Relaxed structures: amorphous SiO2/HfO2 with an oxide layer of 50% Ca and 50% Gd

Each slab has the added oxide between SiO2 below and HfO2 above. Learned potentials melted, quenched and relaxed it. DFT then relaxed only its middle, for up to 12 steps.

A slab (Ca4Gd4Hf24O106Si24), relaxed in r2SCAN:
162
Lattice="10.5 0 0 0 10.5 0 0 0 29" pbc="T T F"
O 7.792 6.409 5.31
O 9.318 0.576 5.424
O 5.131 6.697 5.418
O 0.735 9.336 5.448
O 4.4 3.028 5.5
O 6.5 4.325 5.463
O 9.634 3.344 5.594
O 7.236 1.981 5.749
O 1.735 3.892 5.685
O 2.828 7.731 5.707
O 10.344 5.91 5.801
Si 6.416 5.857 5.885
Si 8.843 1.992 6.084
Si 5.953 2.95 6.065
O 9.013 8.357 6.064
Si 0.259 4.372 6.204
Si 9.833 9.723 6.16
Si 9.035 6.769 6.265
Si 2.049 9.017 6.305
Si 3.193 3.701 6.413
O 2.794 10.474 6.412
Si 3.943 6.858 6.521
O 3.531 5.275 6.894
O 3.059 2.506 7.535
O 6.294 5.914 7.514
O 9.304 1.963 7.653
O 5.747 2.725 7.654
Si 2.815 0.906 7.765
O 0.318 4.396 7.832
O 8.743 6.346 7.838
O 4.352 7.884 7.757
O 1.593 8.544 7.788
O 9.842 10.011 7.76
Si 10.226 0.905 8.487
O 1.346 0.961 8.456
Si 7.461 5.685 8.616
O 3.918 0.04 8.65
O 7.516 4.09 8.933
Si 4.215 8.936 8.996
Si 6.201 3.186 9.11
Si 0.933 4.917 9.234
O 1.079 6.525 9.279
Si 1.447 8.065 9.314
O 2.413 4.356 9.562
O 5.569 8.82 9.842
O 5.053 4.005 9.893
O 2.95 8.364 9.947
O 9.835 1.08 10.025
O 6.544 1.857 9.951
O 7.158 6.341 10.01
O 10.406 4.503 10.408
O 0.413 8.786 10.356
Si 3.623 4.335 10.659
Si 6.841 1.359 11.429
O 3.929 5.763 11.367
Si 5.961 9.037 11.406
O 7.028 10.256 11.462
Si 9.797 1.419 11.581
O 3.363 3.176 11.729
Ca 6.423 5.583 11.878
Si 0.059 8.925 11.937
O 8.297 1.83 11.991
Si 10.389 4.215 11.995
O 0.27 2.585 12.137
O 6.824 7.848 12.11
O 4.603 9.268 12.213
O 10.193 0.015 12.348
Gd 3.266 7.601 12.436
O 9.376 7.987 12.48
O 5.837 1.749 12.598
O 8.976 4.466 12.674
O 1.096 5.12 12.704
O 1.346 8.743 12.889
Si 7.963 7.837 13.317
Gd 4.031 2.48 13.578
O 4.861 6.858 13.741
O 7.725 6.452 14.107
Ca 7.075 0.624 14.212
Si 1.496 5.145 14.295
O 7.739 9.045 14.339
O 5.691 4.079 14.459
O 2.821 4.185 14.539
Gd 0.862 10.391 14.534
O 2.648 1.133 14.746
Gd 8.418 4.41 14.791
O 2.233 6.548 14.809
Hf 4.403 5.475 14.943
O 8.459 2.133 15.071
O 0.24 4.741 15.171
O 5.324 10.432 15.482
O 2.221 9.241 15.696
Ca 6.144 8.241 15.847
O 9.859 10.414 16.201
Hf 3.625 0.22 16.28
O 4.418 6.651 16.508
Hf 2.542 7.504 16.741
Hf 8.968 1.763 16.909
O 9.106 3.945 16.956
O 3.773 1.858 17.41
Ca 0.914 4.221 17.367
O 0.523 7.978 17.578
O 7.699 8.082 17.587
O 3.805 8.986 17.582
O 0.343 2.059 17.697
Hf 9.423 9.225 17.787
O 7.357 2.595 17.994
O 8.042 0.258 18.095
O 2.043 6.074 18.063
Hf 8.462 4.178 18.796
O 7.052 5.507 18.878
O 10.135 5.247 19.094
O 10.346 10.212 19.206
Hf 0.676 6.926 19.348
O 5.299 0.349 19.384
Hf 3.935 2.001 19.365
Hf 7.332 7.312 19.384
O 2.602 0.378 19.46
Hf 7.087 1.34 19.505
Hf 0.742 1.358 19.516
Hf 3.91 9.287 19.525
O 9.247 7.906 19.799
O 9.124 2.579 19.947
O 2.199 2.899 19.91
O 5.647 8.221 19.943
O 5.707 2.821 19.98
O 2.27 8.148 19.969
O 0.467 1.567 21.593
O 3.964 1.569 21.593
O 7.465 1.569 21.594
O 0.467 6.819 21.585
O 3.967 6.82 21.585
O 7.468 6.82 21.586
O 0.467 4.095 21.783
O 3.964 4.094 21.78
O 7.466 4.096 21.782
O 0.467 9.346 21.782
O 3.972 9.347 21.782
O 7.47 9.349 21.779
Hf 2.215 2.977 22.075
Hf 5.714 2.98 22.072
Hf 9.215 2.98 22.074
Hf 2.219 8.232 22.065
Hf 5.72 8.232 22.066
Hf 9.217 8.231 22.068
Hf 0.467 0.315 23.176
Hf 3.969 0.315 23.175
Hf 7.469 0.315 23.176
Hf 0.468 5.567 23.17
Hf 3.966 5.567 23.168
Hf 7.467 5.568 23.17
O 5.712 1.612 23.548
O 9.219 1.61 23.548
O 2.216 6.86 23.538
O 5.717 6.863 23.54
O 9.22 6.861 23.542
O 2.215 1.608 23.551
O 2.217 4.418 23.6
O 5.715 4.422 23.594
O 9.216 4.42 23.597
O 2.22 9.665 23.595
O 5.722 9.668 23.598
O 9.215 9.666 23.6

A slab (Ca4Gd4Hf24O106Si24), relaxed in r2SCAN:
162
Lattice="10.5 0 0 0 10.5 0 0 0 29" pbc="T T F"
O 3.676 7.601 5.286
O 3.082 10.198 5.42
O 5.307 5.463 5.501
O 2.122 2.226 5.582
O 2.661 4.949 5.576
O 0.123 4.007 5.777
O 5.762 9.239 5.793
Si 3.829 6.07 5.883
O 0.396 0.261 6.01
O 7.866 4.524 6.035
O 7.292 7.121 6.026
Si 4.127 9.036 5.965
O 8.884 2.026 6.136
Si 1.704 3.715 6.139
O 8.358 9.813 6.089
Si 1.979 0.696 6.158
Si 6.698 5.622 6.382
Si 9.169 3.607 6.46
Si 7.172 8.71 6.458
Si 9.377 0.523 6.588
O 3.804 6.419 7.466
O 4.008 9.13 7.581
O 1.901 3.538 7.742
O 2.336 0.606 7.753
O 6.119 5.39 7.934
O 9.402 3.874 8.045
O 7.287 8.563 8.092
O 9.405 0.626 8.215
O 8.967 6.445 8.329
Si 3.455 10.267 8.577
Si 4.685 5.792 8.657
Si 9.754 5.168 8.95
O 0.86 5.498 9.002
Si 8.414 7.812 9.003
O 4.608 0.813 9.1
Si 2.034 4.336 9.152
O 3.606 4.756 9.322
O 9.395 9.006 9.454
Si 8.767 0.076 9.556
O 7.215 0.443 9.572
O 5.059 6.886 9.821
O 2.853 9.517 9.874
Si 5.805 1.048 10.187
O 7.625 7.409 10.35
O 5.891 2.644 10.428
O 9.261 4.851 10.44
O 1.671 3.484 10.502
Ca 0.898 8.765 10.687
O 9.518 0.523 10.885
O 6.55 5.074 10.869
Si 6.303 6.655 10.907
O 0.087 6.922 11.367
O 5.611 0.298 11.595
Si 6.116 3.728 11.631
Ca 4.329 8.957 11.62
Si 9.732 5.669 11.801
Si 1.186 3.321 12.044
O 0.502 1.908 12.347
O 5.875 7.36 12.276
Si 9.975 0.679 12.436
O 4.729 4.147 12.392
O 0.137 4.455 12.55
O 7.167 3.114 12.69
O 0.37 9.831 12.728
O 8.509 5.871 12.826
O 2.347 3.416 13.172
O 2.897 9.349 13.168
O 8.79 0.786 13.478
Gd 6.393 1.104 13.633
Si 3.94 3.53 13.678
Si 1.481 9.222 13.812
O 4.554 2.125 14.063
Gd 7.244 7.267 14.131
O 1.1 7.659 14.051
Gd 8.459 3.975 14.401
O 6.296 9.542 14.566
O 9.142 8.189 14.843
O 3.672 4.534 14.93
O 6.942 5.306 15.025
O 10.14 5.612 14.976
Si 10.398 7.207 15.061
O 1.103 10.044 15.237
Gd 1.413 4.356 15.337
O 7.394 2.102 15.516
Ca 8.976 10.399 15.606
O 10.402 2.855 15.743
O 3.588 10.388 16.11
Hf 5.251 9.272 16.217
Ca 5.168 5.501 16.305
O 3.931 7.667 16.426
O 0.539 7.377 16.534
O 6.697 7.702 16.456
Si 2.068 10.394 16.523
O 6.013 0.339 17.337
O 1.517 1.152 17.37
Hf 7.084 2.138 17.44
O 8.964 1.13 17.587
O 1.478 4.087 17.588
Hf 10.478 2.578 17.725
O 5.67 3.569 17.713
O 1.864 9.283 17.812
O 8.67 3.654 17.858
O 8.911 9.112 17.891
Hf 3.398 7.728 18.317
Hf 7.295 7.781 18.323
Hf 0.074 7.924 18.326
O 5.281 8.648 18.365
O 3.922 5.819 18.576
O 9.111 6.665 18.743
O 6.72 5.983 18.971
O 1.603 6.803 19.046
O 3.7 0.95 19.332
Hf 8.891 0.089 19.411
O 7.105 1.124 19.443
Hf 5.313 4.524 19.397
Hf 1.953 4.865 19.357
Hf 8.612 4.85 19.432
Hf 5.415 10.451 19.399
Hf 1.913 0.155 19.507
O 0.139 1.259 19.52
O 0.051 4.07 19.809
O 7.209 9.082 19.924
O 0.115 9.202 19.927
O 7.075 3.719 20.041
O 3.508 3.751 19.986
O 3.376 8.994 19.96
O 1.819 5.026 21.574
O 5.321 5.029 21.576
O 8.81 5.027 21.578
O 1.817 10.274 21.57
O 5.317 10.277 21.564
O 8.808 10.276 21.567
O 1.821 2.497 21.763
O 5.318 2.5 21.768
O 8.816 2.501 21.766
O 1.82 7.747 21.766
O 5.323 7.747 21.769
O 8.819 7.747 21.766
Hf 3.572 8.861 22.05
Hf 7.069 8.863 22.05
Hf 0.07 3.614 22.055
Hf 3.57 3.614 22.057
Hf 7.068 3.617 22.06
Hf 0.069 8.862 22.051
Hf 1.819 1.024 23.153
Hf 5.318 1.023 23.153
Hf 8.816 1.026 23.152
Hf 1.821 6.277 23.158
Hf 5.322 6.276 23.163
Hf 8.819 6.277 23.162
O 0.071 4.98 23.53
O 3.57 4.979 23.532
O 7.067 4.98 23.54
O 0.062 10.229 23.523
O 3.571 10.227 23.523
O 7.064 10.23 23.524
O 0.07 2.17 23.575
O 3.567 2.169 23.582
O 7.067 2.172 23.582
O 0.07 7.423 23.58
O 3.57 7.421 23.58
O 7.072 7.425 23.584

A slab (Ca4Gd4Hf24O106Si24), relaxed in r2SCAN:
162
Lattice="10.5 0 0 0 10.5 0 0 0 29" pbc="T T F"
O 2.317 4.683 5.318
O 4.77 3.497 5.511
O 10.159 4.002 5.48
O 4.715 6.122 5.588
O 7.372 3.883 5.87
Si 3.841 4.795 5.91
O 1.594 2.268 6.092
Si 1.159 3.825 6.106
O 6.919 7.622 6.122
O 6.469 1.469 6.343
Si 6.066 3.047 6.394
Si 8.874 3.632 6.432
O 2.811 0.039 6.464
O 8.157 9.908 6.465
Si 5.41 7.195 6.598
O 8.982 2.022 6.725
O 4.389 8.449 6.666
O 9.612 7.793 6.878
Si 7.846 0.887 7.021
Si 8.081 8.376 7.006
Si 2.26 1.358 7.24
Si 3.17 9.232 7.357
O 3.602 4.779 7.509
O 1.856 8.238 7.524
O 1.033 4.197 7.693
O 8.996 4.578 7.754
O 5.712 3.369 7.966
Si 0.318 7.854 7.999
O 3.384 2.216 8.053
O 5.585 6.609 8.113
O 1.217 0.791 8.343
Si 4.162 3.597 8.452
O 7.768 0.681 8.606
Si 10.361 4.846 8.607
O 7.567 8.204 8.565
O 3.718 9.927 8.733
O 0.245 6.421 8.773
O 10.392 9.069 8.976
Si 6.606 7.127 9.272
Si 0.571 10.443 9.521
O 7.664 6.089 9.924
O 3.953 3.858 10.015
Si 8.231 0.919 10.121
O 10.175 4.128 10.063
Si 3.408 9.759 10.332
O 9.851 0.603 10.376
O 5.781 7.784 10.478
O 8.153 2.466 10.561
O 1.818 10.387 10.587
O 3.249 8.326 10.925
O 4.527 0.22 11.032
O 7.277 10.482 11.002
Si 9.215 3.489 11.248
Si 8.409 6.252 11.385
O 9.854 6.803 11.543
Si 3.347 3.845 11.562
Ca 1.546 7.204 11.658
O 2.363 5.116 11.809
Si 5.894 0.002 11.876
O 8.287 4.674 11.902
O 2.374 2.576 11.986
Si 5.769 7.614 12.108
O 7.28 6.903 12.382
O 10.024 2.841 12.49
O 4.572 3.729 12.605
Gd 1.145 1.007 12.661
O 5.824 9.12 12.703
O 6.088 1.199 12.908
O 4.838 6.598 12.851
O 0.714 9.119 13.159
Gd 6.185 4.875 13.273
Ca 1.262 4.26 13.521
O 7.479 3.119 14.047
O 2.568 10.452 14.226
Si 6.807 1.66 14.264
Si 1.819 9.029 14.387
O 8.278 0.938 14.579
O 0.651 2.025 14.65
O 2.848 7.759 14.633
Hf 9.359 2.793 14.935
O 8.003 7.923 14.921
O 9.715 4.787 15.016
Gd 9.296 9.551 14.984
O 2.252 5.212 15.304
O 5.739 1.541 15.428
O 6.6 5.202 15.417
Ca 3.395 1.513 15.622
O 0.76 8.759 15.593
Hf 8.317 6.218 15.685
Si 2.964 6.571 15.776
O 4.377 6.473 16.6
O 9.761 2.808 16.92
O 9.782 6.849 17.041
O 2.012 6.948 17.143
Ca 5.821 8.505 17.107
O 4.456 10.477 17.091
O 1.947 2.84 17.223
O 4.603 3.17 17.183
Gd 0.704 4.819 17.178
O 9.817 10.178 17.157
O 7.175 10.336 17.229
O 7.155 3.167 17.29
Hf 5.897 4.808 17.418
O 7.198 6.559 17.361
O 1.84 10.246 17.435
Hf 5.877 1.422 17.561
Hf 0.621 8.519 17.643
Hf 0.585 1.352 17.747
O 9.54 4.875 18.701
Hf 3.269 3.2 18.786
Hf 8.465 3.175 18.811
Hf 3.289 6.707 18.843
O 4.331 8.385 18.794
Hf 8.389 10.14 18.799
Hf 3.353 10.199 18.796
O 4.429 5.041 18.863
Hf 8.509 6.724 18.871
O 9.663 8.439 19.03
O 9.628 1.428 19.09
O 4.409 1.475 19.08
O 1.904 4.932 19.13
O 7.061 4.857 19.242
O 7.109 1.418 19.267
O 1.865 1.46 19.318
O 1.843 8.371 19.271
O 7.184 8.432 19.256
O 3.017 3.174 20.908
O 8.268 3.171 20.911
O 3.012 6.681 20.905
O 8.264 6.67 20.91
O 3.019 10.172 20.903
O 8.27 10.165 20.911
O 0.491 3.174 21.099
O 5.744 3.172 21.105
O 0.488 6.675 21.099
O 5.739 6.672 21.102
O 0.493 10.173 21.098
O 5.744 10.172 21.104
Hf 1.609 1.423 21.389
Hf 6.859 1.421 21.397
Hf 1.606 4.926 21.39
Hf 6.856 4.924 21.395
Hf 1.608 8.424 21.387
Hf 6.857 8.422 21.395
Hf 4.272 3.171 22.492
Hf 9.524 3.171 22.492
Hf 4.269 6.674 22.49
Hf 9.522 6.672 22.491
Hf 4.272 10.171 22.489
Hf 9.527 10.169 22.491
O 0.173 1.421 22.912
O 2.98 1.425 22.86
O 5.421 1.421 22.918
O 8.233 1.424 22.866
O 0.171 4.923 22.915
O 2.977 4.928 22.861
O 5.417 4.923 22.918
O 8.23 4.924 22.865
O 0.172 8.423 22.914
O 2.979 8.428 22.861
O 5.42 8.42 22.917
O 8.23 8.421 22.868

A slab (Ca4Gd4Hf24O106Si24), relaxed in r2SCAN:
162
Lattice="10.5 0 0 0 10.5 0 0 0 29" pbc="T T F"
O 1.498 8.148 5.166
O 4.139 8.991 5.296
O 9.318 9.075 5.268
O 6.758 9.815 5.535
O 3.448 6.298 5.586
Si 2.994 7.885 5.769
Si 0.307 8.926 5.957
O 0.81 10.486 6.06
Si 5.265 9.789 6.222
Si 8.231 9.89 6.194
O 5.073 0.924 6.396
O 8.931 0.849 6.586
O 4.364 3.748 6.627
O 0.397 2.699 6.838
Si 3.603 5.219 6.847
Si 0.012 1.104 6.949
Si 4.455 2.186 7.233
O 2.082 4.79 7.277
O 2.952 1.601 7.432
O 2.825 8.132 7.377
O 10.45 8.149 7.375
O 5.263 8.869 7.599
O 8.076 9.159 7.627
Si 1.056 3.74 7.947
O 4.382 6.175 7.954
O 8.307 6.559 8.046
Si 4.171 7.804 8.235
Si 9.045 8.014 8.205
O 0.596 0.721 8.447
O 5.297 2.321 8.632
O 6.665 4.502 8.747
Si 2.056 1.378 8.765
O 10.365 4.466 8.753
O 1.823 2.928 9.17
Si 7.455 5.827 9.265
Si 6.263 3.175 9.617
O 2.86 0.334 9.704
O 7.518 2.174 9.747
O 3.976 8.313 9.744
O 9.224 8.366 9.757
Ca 6.898 9.321 9.898
O 6.522 6.909 10.008
Si 9.868 4.341 10.299
O 8.453 5.147 10.377
Si 3.842 9.798 10.51
O 8.799 0.167 10.56
O 9.844 2.769 10.68
O 5.267 10.383 10.827
Si 8.585 1.739 10.905
O 5.691 3.581 11.103
Si 9.566 9.15 11.197
O 0.263 5.179 11.349
O 0.427 10.045 11.412
Ca 5.575 5.907 11.889
O 10.311 7.769 11.91
O 3.037 9.342 11.866
O 8.142 8.975 12.093
O 2.128 1.24 12.288
Si 1.716 10.171 12.325
O 7.994 2.08 12.361
Si 10.381 6.292 12.483
O 2.7 3.874 12.775
Gd 6.125 2.596 13.113
Si 2.479 2.369 13.386
O 9.108 5.94 13.433
O 3.825 6.216 13.424
O 6.202 7.84 13.353
Si 7.271 9.125 13.442
O 1.157 6.05 13.515
Si 2.566 5.234 13.705
O 6.77 0.129 13.815
O 1.46 9.521 13.787
O 6.446 4.81 13.945
O 3.84 1.903 14.143
O 1.065 2.433 14.247
Hf 7.53 6.438 14.632
Gd 4.176 8.092 14.686
O 8.105 8.626 14.791
O 2.52 4.791 15.252
Si 1.027 9.448 15.343
O 0.069 0.28 15.615
Ca 0.194 5.053 15.566
Si 0.63 1.839 15.691
Ca 4.763 4.78 15.828
O 0.326 8.059 15.764
O 5.443 9.54 15.838
O 5.986 6.829 15.922
Gd 7.455 0.082 15.985
O 2.475 9.579 16.072
O 8.78 6.264 16.203
Gd 4.124 0.897 16.257
O 5.539 2.592 16.292
O 9.926 2.727 16.283
O 2.008 1.947 16.554
O 3.682 7.39 16.732
Hf 9.424 7.841 17.268
Hf 5.647 8.085 17.491
O 7.694 8.867 17.64
O 6.442 0.676 17.839
O 4.061 4.236 17.947
O 0.741 4.351 17.885
O 7.683 3.392 18.041
Hf 2.462 8.398 18.037
O 0.542 9.196 18.041
O 4.171 9.451 18.117
Hf 2.341 3.076 18.274
Hf 5.875 2.759 18.407
Hf 9.533 2.975 18.374
O 3.851 1.673 18.464
O 9.971 6.767 18.735
O 9.115 1.049 18.772
O 5.374 6.808 18.911
O 0.966 1.862 19.082
O 2.355 6.715 19.178
Hf 0.378 0.005 19.572
Hf 7.498 0.012 19.558
Hf 4.201 5.436 19.598
Hf 0.647 5.501 19.617
Hf 4.396 0.175 19.707
O 2.356 9.68 19.906
O 6.005 1.435 20.043
O 5.595 4.075 20.013
O 9.69 4.081 20.02
O 2.372 4.179 20.034
O 5.901 9.328 20.038
O 9.246 9.451 20.127
O 0.604 0.108 21.707
O 4.089 0.101 21.701
O 7.609 0.103 21.706
O 0.605 5.357 21.702
O 4.105 5.353 21.705
O 7.587 5.356 21.707
O 0.599 2.834 21.904
O 4.098 2.824 21.888
O 7.593 2.83 21.894
O 0.604 8.08 21.894
O 4.102 8.076 21.896
O 7.605 8.08 21.904
Hf 2.352 3.947 22.185
Hf 5.844 3.95 22.189
Hf 9.346 3.945 22.187
Hf 2.353 9.198 22.187
Hf 5.852 9.191 22.186
Hf 9.355 9.199 22.193
Hf 0.6 1.361 23.291
Hf 4.096 1.36 23.283
Hf 7.596 1.363 23.285
Hf 0.604 6.614 23.285
Hf 4.101 6.61 23.289
Hf 7.6 6.609 23.291
O 5.846 0.069 23.649
O 2.348 0.07 23.663
O 9.354 0.071 23.664
O 2.353 2.512 23.713
O 5.843 2.51 23.713
O 9.342 2.511 23.712
O 2.353 5.32 23.657
O 5.846 5.318 23.667
O 9.349 5.32 23.653
O 2.351 7.762 23.715
O 5.85 7.76 23.716
O 9.356 7.76 23.716

A slab (Ca4Gd4Hf24O106Si24), relaxed in r2SCAN:
162
Lattice="10.5 0 0 0 10.5 0 0 0 29" pbc="T T F"
O 9.98 6.447 5.239
O 8.835 9.25 5.26
O 1.002 4.284 5.585
O 8.344 1.584 5.667
Si 9.176 7.733 5.878
O 4.013 0.08 6.041
O 3.7 4.014 6.003
O 8.813 4.104 5.981
O 5.351 8.254 6.034
O 2.123 1.965 6.106
Si 10.143 5.045 6.08
O 7.734 7.048 6.07
Si 8.335 0.041 6.189
O 6.27 3.27 6.251
Si 2.203 3.553 6.411
Si 7.845 2.907 6.502
O 1.362 9.98 6.465
O 6.756 10.362 6.528
O 5.545 5.747 6.621
Si 2.582 0.539 6.693
Si 5.262 9.753 6.657
Si 5.084 4.227 6.819
Si 6.294 7.138 6.751
O 10.095 8.07 7.174
O 9.394 0.018 7.444
Si 0.196 9.522 7.53
O 10.331 5.324 7.682
O 1.98 3.914 7.999
O 7.871 2.614 8.117
O 4.989 9.603 8.244
O 2.798 0.661 8.293
O 6.611 7.559 8.298
O 4.756 4.007 8.389
Si 0.583 4.335 8.729
O 10.26 2.956 8.901
O 0.914 9.46 8.979
Si 6.123 8.868 9.143
O 7.36 9.895 9.305
Si 8.79 2.674 9.417
Si 2.027 0.025 9.637
Si 4.154 4.652 9.732
O 3.469 6.05 9.726
O 8.905 1.287 10.23
O 8.243 4.005 10.179
O 0.882 4.848 10.22
O 3.052 9.344 10.259
O 10.293 7.306 10.645
O 5.526 8.639 10.62
Si 7.958 0.035 10.658
O 1.452 0.91 10.796
Gd 1.903 7.366 10.91
O 4.471 3.788 10.988
O 7.921 6.527 11.412
Si 4.274 9.405 11.359
Si 8.15 4.893 11.525
O 8.634 9.251 11.451
Si 9.12 7.665 11.622
O 6.999 0.65 11.758
Si 0.768 4.592 11.868
O 4.444 0.31 12.007
Gd 5.542 2.269 12.28
O 9.664 4.877 12.252
O 1.796 5.707 12.402
O 3.837 8.203 12.44
O 1.053 3.186 12.535
O 1.165 8.963 12.53
O 7.183 4.144 12.556
Gd 0.626 1.116 13.019
O 9.463 7.72 13.265
Ca 7.59 9.882 13.568
O 3.956 2.562 13.748
Si 0.452 8.332 13.821
O 9.012 1.405 13.996
Si 4.115 8.226 14.035
Ca 3.164 4.695 14.057
Gd 8.585 4.867 14.412
O 5.718 8.592 14.401
O 6.159 1.575 14.662
O 7.014 6.211 14.744
O 4.335 6.697 14.656
O 1.242 7.218 14.657
O 0.143 9.644 14.816
O 3.209 9.176 14.906
O 1.473 1.544 15.139
Si 4.673 2.166 15.167
Si 5.869 7.104 15.298
Hf 8.026 1.614 15.743
O 7.796 9.992 15.763
O 4.733 3.577 15.938
O 9.854 5.706 15.942
O 3.9 0.995 16.041
O 1.918 4.673 15.954
Hf 2.022 10.318 16.023
O 8.34 3.555 16.141
Hf 1.298 6.557 16.578
Ca 5.596 9.924 16.669
Hf 1.845 2.891 16.784
O 5.881 7.535 16.834
Hf 9.485 9.477 16.759
O 9.51 1.011 16.987
O 0.928 8.68 17.005
O 6.67 1.52 17.519
O 2.997 6.919 17.537
Hf 9.26 4.828 17.592
O 8.733 7.889 17.573
O 1.653 0.913 17.661
O 0.149 3.237 17.865
Ca 5.55 3.674 18.012
O 3.284 2.881 18.145
O 7.401 5.346 18.155
O 0.166 6.14 18.264
O 3.658 9.798 18.416
Hf 6.97 7.332 18.678
O 6.719 9.423 18.667
O 9.959 9.869 18.832
Hf 10.315 1.364 18.89
Hf 3.415 7.937 19.139
Hf 3.22 1.172 19.15
Hf 6.853 0.722 19.342
Hf 10.245 7.923 19.304
O 5.162 7.141 19.68
O 5.112 1.597 19.786
O 8.55 1.697 19.761
O 1.491 1.596 19.945
O 8.543 7.156 19.926
O 1.621 7.556 19.881
O 3.316 3.257 21.479
O 6.82 3.262 21.481
O 10.317 3.259 21.475
O 3.331 8.511 21.486
O 6.826 8.513 21.491
O 10.322 8.508 21.488
O 3.322 0.735 21.676
O 6.822 0.739 21.682
O 10.322 0.734 21.67
O 3.322 5.988 21.673
O 6.822 5.989 21.681
O 10.322 5.987 21.674
Hf 1.571 1.853 21.96
Hf 5.071 1.853 21.967
Hf 8.573 1.854 21.963
Hf 1.573 7.104 21.968
Hf 5.074 7.105 21.973
Hf 8.573 7.107 21.973
Hf 3.318 4.518 23.06
Hf 6.82 4.519 23.065
Hf 10.32 4.517 23.058
Hf 3.323 9.77 23.067
Hf 6.824 9.771 23.072
Hf 10.324 9.771 23.066
O 1.569 3.228 23.429
O 5.069 3.228 23.434
O 8.571 3.229 23.432
O 1.575 8.479 23.437
O 5.074 8.481 23.442
O 8.574 8.48 23.445
O 1.57 0.421 23.491
O 5.07 0.421 23.496
O 8.577 0.422 23.493
O 1.571 5.668 23.489
O 5.068 5.667 23.496
O 8.573 5.668 23.493

A slab (Ca4Gd4Hf24O106Si24), relaxed in r2SCAN:
162
Lattice="10.5 0 0 0 10.5 0 0 0 29" pbc="T T F"
O 6.786 10.088 5.333
O 9.535 0.22 5.538
O 4.285 0.281 5.526
O 1.712 0.873 5.461
O 4.627 8.132 5.592
O 4.343 5.45 5.84
O 7.779 2.079 5.892
O 3.583 2.873 5.885
O 2.183 6.984 5.907
Si 5.308 9.598 5.943
Si 8.001 0.454 6.071
Si 3.167 1.306 6.093
O 9.868 6.897 6.217
Si 0.483 0.132 6.273
Si 3.774 6.914 6.304
O 8.024 4.979 6.484
O 0.832 9.074 6.546
Si 4.42 4.039 6.667
Si 0.841 7.464 6.695
Si 7.532 3.424 6.816
O 5.934 3.531 6.874
Si 8.569 6.41 7.106
O 7.524 7.674 7.348
O 5.565 9.463 7.54
O 7.997 10.326 7.6
O 0.487 0.898 7.719
O 3.092 1.121 7.699
O 3.866 6.94 7.948
Si 7.041 9.083 8.102
O 8.294 2.97 8.167
O 3.903 4.361 8.182
O 1.005 6.893 8.219
O 9.058 6.115 8.617
Si 1.804 0.98 8.664
Si 3.947 5.738 9.055
Si 10.374 6.727 9.382
O 1.944 9.988 9.378
O 7.027 8.983 9.693
Si 8.133 3.05 9.821
O 1.545 2.029 9.852
O 5.283 5.989 9.999
O 10.344 8.256 10.008
O 2.71 5.551 10.078
O 9.475 2.345 10.392
O 6.794 2.355 10.36
Si 0.963 9.358 10.514
O 8.154 4.512 10.553
O 0.004 5.701 10.615
Si 0.324 1.712 10.916
O 0.073 0.122 11.057
Si 6.467 9.355 11.152
O 5.269 10.425 11.281
Si 3.003 5.055 11.614
Si 9.178 5.298 11.55
Si 5.354 6.421 11.568
O 3.94 3.744 11.674
O 5.792 7.966 11.761
O 1.686 8.747 11.804
Gd 5.389 2.134 11.889
O 3.801 6.452 12.134
O 7.779 9.693 12.092
O 8.643 6.622 12.218
O 0.871 2.277 12.331
O 1.68 4.875 12.475
O 6.055 5.404 12.61
O 9.716 4.252 12.723
Ca 3.728 8.979 12.653
Ca 10.117 8.073 12.869
Si 0.71 3.716 13.063
Si 7.594 9.908 13.704
O 5.994 10.111 13.88
O 5.838 3.167 13.986
Si 5.451 4.75 13.995
O 8.297 0.756 14.276
O 3.896 4.941 14.424
O 8.21 8.621 14.529
O 1.068 3.571 14.622
O 3.69 0.799 14.777
O 0.649 7.347 14.816
O 3.501 8.763 14.968
O 8.677 5.354 15.29
O 6.141 5.54 15.259
Ca 3.333 2.929 15.382
O 0.138 9.879 15.354
Ca 7.575 3.437 15.598
Hf 5.244 9.857 15.698
Gd 3.964 6.717 15.8
Hf 7.645 6.939 15.805
Gd 0.263 5.235 15.851
O 5.859 8.018 15.941
Hf 2.286 10.438 15.892
Si 0.287 8.317 16.053
Hf 8.998 0.447 16.154
O 9.298 2.277 16.675
O 1.907 1.659 16.773
O 9.568 7.467 16.792
O 7.017 10.467 16.766
O 2.052 6.099 16.869
O 1.441 8.877 17.104
O 3.842 10.156 17.177
O 4.061 2.941 17.746
O 7.166 3.068 17.836
O 7.364 6.417 17.767
O 9.317 9.99 17.887
O 10.319 4.712 18.03
O 4.276 6.527 18.077
Hf 2.152 2.582 18.628
Hf 9.144 2.954 18.715
Hf 2.283 6.399 18.758
Hf 7.439 9.995 18.815
Hf 9.281 6.364 18.852
O 0.357 1.867 18.956
Hf 5.608 2.842 18.968
O 5.809 8.651 18.988
O 0.502 7.355 19.08
Hf 4.248 9.866 19.096
O 5.71 0.756 19.165
Hf 5.886 6.494 19.165
Gd 0.591 9.64 19.201
O 2.84 0.934 19.523
O 2.451 4.521 19.472
O 2.87 8.321 19.53
O 8.226 1.238 19.551
O 8.405 4.676 19.622
O 8.261 8.153 19.567
O 5.695 4.66 19.672
O 9.573 2.889 21.149
O 4.322 2.893 21.153
O 4.323 6.392 21.152
O 9.572 6.388 21.15
O 4.322 9.89 21.152
O 9.572 9.888 21.151
O 1.794 2.889 21.349
O 7.045 2.889 21.347
O 1.795 6.391 21.347
O 7.043 6.389 21.345
O 1.794 9.891 21.348
O 7.043 9.889 21.346
Hf 2.907 1.14 21.636
Hf 8.157 1.139 21.632
Hf 2.907 4.642 21.636
Hf 8.158 4.639 21.632
Hf 2.908 8.141 21.635
Hf 8.157 8.14 21.633
Hf 0.32 2.889 22.736
Hf 5.572 2.889 22.738
Hf 0.319 6.388 22.736
Hf 5.571 6.388 22.736
Hf 0.321 9.888 22.737
Hf 5.571 9.888 22.737
O 4.273 1.142 23.11
O 9.522 1.142 23.108
O 4.273 4.646 23.112
O 9.523 4.641 23.109
O 4.274 8.142 23.111
O 9.523 8.14 23.108
O 1.465 1.139 23.16
O 6.715 1.139 23.159
O 1.464 4.639 23.158
O 6.715 4.638 23.158
O 1.465 8.139 23.16
O 6.716 8.138 23.156
